Relaxed structures: Fm-3m Mg2Ge(111) on R-3m YOF(01-12)

3 cells of Mg2Ge(111) on 2 of YOF(01-12), with [11-2] along [2-1-10]; the film is strained by −1.2% and −2.5% in the plane and +1.0% along its normal. The learned potential PET-MAD placed the film on the substrate, for up to three pairs of terminations. DFT then relaxed up to 6 Å on each side of the interface, with the rest of the substrate held and the rest of the film rigid, and the same atoms of each slab alone.

The interface (24 F, 21 Ge, 42 Mg, 24 O and 24 Y atoms), relaxed in r2SCAN+rVV10:
135
Lattice="-7.5721 0 0 -3.786 -6.6469 0 0 0 57.6" pbc="T T F"
F -9.465 -5.396 7.203
F -5.679 -5.396 7.203
O -7.57 -2.043 7.344
O -3.784 -2.043 7.344
Y -7.569 -4.105 8.091
Y -3.783 -4.105 8.091
Y -5.678 -1.134 8.107
Y -1.892 -1.134 8.107
F -7.572 -6.372 8.822
F -3.786 -6.372 8.822
O -5.677 -3.281 8.931
O -1.891 -3.281 8.931
F -7.569 -4.372 10.444
F -3.783 -4.372 10.444
O -5.678 -0.912 10.361
O -1.892 -0.912 10.361
Y -5.679 -3.04 11.148
Y -1.893 -3.04 11.148
Y -7.572 -0.025 11.222
Y -3.786 -0.025 11.222
F -9.464 -5.332 11.918
F -5.678 -5.332 11.918
O -7.572 -2.155 11.994
O -3.786 -2.155 11.994
O -7.572 -6.466 13.492
O -3.786 -6.466 13.492
F -5.679 -3.313 13.551
F -1.893 -3.313 13.551
Y -7.572 -1.966 14.239
Y -3.786 -1.966 14.239
Y -9.465 -5.582 14.341
Y -5.679 -5.582 14.341
F -7.572 -4.235 15.029
F -3.786 -4.235 15.029
O -5.679 -1.081 15.088
O -1.893 -1.081 15.088
O -9.465 -5.388 16.588
O -5.679 -5.388 16.588
F -7.572 -2.235 16.647
F -3.786 -2.235 16.647
Y -5.679 -0.887 17.335
Y -1.893 -0.887 17.335
Y -7.572 -4.504 17.438
Y -3.786 -4.504 17.438
F -5.679 -3.156 18.125
F -1.893 -3.156 18.125
O -7.572 -0.003 18.185
O -3.786 -0.003 18.185
O -7.597 -4.3 19.674
O -3.754 -4.314 19.691
F -1.887 -1.171 19.776
F -5.7 -1.136 19.751
Y -7.563 -6.447 20.443
Y -3.772 -6.443 20.435
Y -5.697 -3.44 20.501
Y -9.454 -3.422 20.57
O -5.69 -5.541 21.224
F -3.855 -2.118 21.211
F -7.568 -2.096 21.299
O -9.408 -5.553 21.366
F -3.836 -6.569 22.715
O -5.727 -3.317 22.755
F -3.442 -0.261 22.837
O -1.943 -3.152 22.858
Y -5.66 -5.415 23.521
Y -3.915 -2.317 23.547
Y -9.662 -5.346 23.621
Y -7.546 -2.542 23.7
F -5.72 -0.983 24.065
O -7.666 -4.731 24.341
O -3.908 -4.317 24.45
F -1.016 -0.825 24.696
Mg -7.818 -5.41 26.309
Mg -4.077 -3.631 26.39
Mg -7.965 -0.981 26.574
Ge -2.957 -1.167 27.104
Ge -6.614 -3.232 27.165
Ge -10.312 -5.599 27.342
Mg -5.431 -5.528 28.219
Mg -9.161 -3.329 28.184
Mg -5.334 -1.132 28.217
Mg -10.391 -5.557 30.039
Mg -6.633 -3.29 30.013
Mg -2.867 -1.133 30.004
Ge -5.383 -5.544 30.935
Ge -9.155 -3.317 30.961
Ge -5.366 -1.118 31.004
Mg -7.901 -5.542 31.896
Mg -4.115 -3.327 31.896
Mg -7.901 -1.111 31.896
Mg -5.368 -5.542 33.731
Mg -9.154 -3.326 33.731
Mg -5.368 -1.111 33.731
Ge -7.896 -5.542 34.664
Ge -4.11 -3.327 34.664
Ge -7.896 -1.111 34.664
Mg -10.425 -5.542 35.596
Mg -6.639 -3.327 35.596
Mg -2.853 -1.111 35.596
Mg -7.892 -5.542 37.431
Mg -4.106 -3.326 37.431
Mg -7.892 -1.111 37.431
Ge -10.42 -5.542 38.364
Ge -6.634 -3.327 38.364
Ge -2.848 -1.111 38.364
Mg -5.377 -5.542 39.296
Mg -9.163 -3.327 39.296
Mg -5.377 -1.111 39.296
Mg -10.416 -5.542 41.131
Mg -6.63 -3.326 41.131
Mg -2.844 -1.111 41.131
Ge -5.372 -5.542 42.064
Ge -9.158 -3.327 42.064
Ge -5.372 -1.111 42.064
Mg -7.901 -5.542 42.996
Mg -4.115 -3.327 42.996
Mg -7.901 -1.111 42.996
Mg -5.368 -5.542 44.831
Mg -9.154 -3.326 44.831
Mg -5.368 -1.111 44.831
Ge -7.896 -5.543 45.746
Ge -4.11 -3.327 45.746
Ge -7.896 -1.111 45.746
Mg -10.424 -5.543 46.7
Mg -6.638 -3.328 46.7
Mg -2.852 -1.112 46.7
Mg -7.888 -5.543 48.502
Mg -4.102 -3.327 48.502
Mg -7.888 -1.112 48.502
Ge -10.414 -5.544 49.51
Ge -6.628 -3.329 49.51
Ge -2.842 -1.113 49.51
Mg -5.37 -5.543 50.26
Mg -9.156 -3.327 50.26
Mg -5.37 -1.111 50.26

The strained slab of Fm-3m Mg2Ge(111) alone (21 Ge and 42 Mg atoms), relaxed in r2SCAN+rVV10:
63
Lattice="-7.5721 0 0 -3.786 -6.6469 0 0 0 38.4" pbc="T T F"
Mg -7.918 -5.549 7.316
Mg -4.132 -3.333 7.316
Mg -7.919 -1.117 7.316
Ge -10.446 -5.549 8.048
Ge -6.66 -3.333 8.048
Ge -2.874 -1.117 8.048
Mg -5.398 -5.548 9.048
Mg -9.184 -3.333 9.048
Mg -5.398 -1.117 9.047
Mg -10.435 -5.548 10.859
Mg -6.649 -3.332 10.859
Mg -2.863 -1.117 10.859
Ge -5.391 -5.547 11.805
Ge -9.177 -3.332 11.805
Ge -5.391 -1.116 11.805
Mg -7.92 -5.547 12.733
Mg -4.134 -3.332 12.733
Mg -7.92 -1.116 12.733
Mg -5.387 -5.547 14.568
Mg -9.173 -3.331 14.568
Mg -5.387 -1.116 14.568
Ge -7.915 -5.547 15.501
Ge -4.129 -3.332 15.501
Ge -7.915 -1.116 15.501
Mg -10.444 -5.547 16.433
Mg -6.658 -3.332 16.433
Mg -2.872 -1.116 16.433
Mg -7.911 -5.547 18.268
Mg -4.125 -3.331 18.268
Mg -7.911 -1.116 18.268
Ge -10.439 -5.547 19.201
Ge -6.653 -3.332 19.201
Ge -2.867 -1.116 19.201
Mg -5.396 -5.547 20.133
Mg -9.182 -3.332 20.133
Mg -5.396 -1.116 20.133
Mg -10.435 -5.547 21.968
Mg -6.649 -3.331 21.968
Mg -2.863 -1.116 21.968
Ge -5.391 -5.547 22.901
Ge -9.177 -3.332 22.901
Ge -5.391 -1.116 22.901
Mg -7.92 -5.547 23.832
Mg -4.134 -3.332 23.832
Mg -7.92 -1.116 23.832
Mg -5.387 -5.547 25.667
Mg -9.173 -3.331 25.667
Mg -5.387 -1.116 25.667
Ge -7.915 -5.548 26.583
Ge -4.129 -3.332 26.583
Ge -7.915 -1.116 26.583
Mg -10.443 -5.548 27.537
Mg -6.657 -3.333 27.537
Mg -2.87 -1.117 27.537
Mg -7.907 -5.548 29.339
Mg -4.121 -3.332 29.339
Mg -7.907 -1.117 29.339
Ge -10.433 -5.549 30.347
Ge -6.647 -3.334 30.347
Ge -2.861 -1.118 30.347
Mg -5.388 -5.548 31.097
Mg -9.174 -3.332 31.097
Mg -5.388 -1.116 31.097
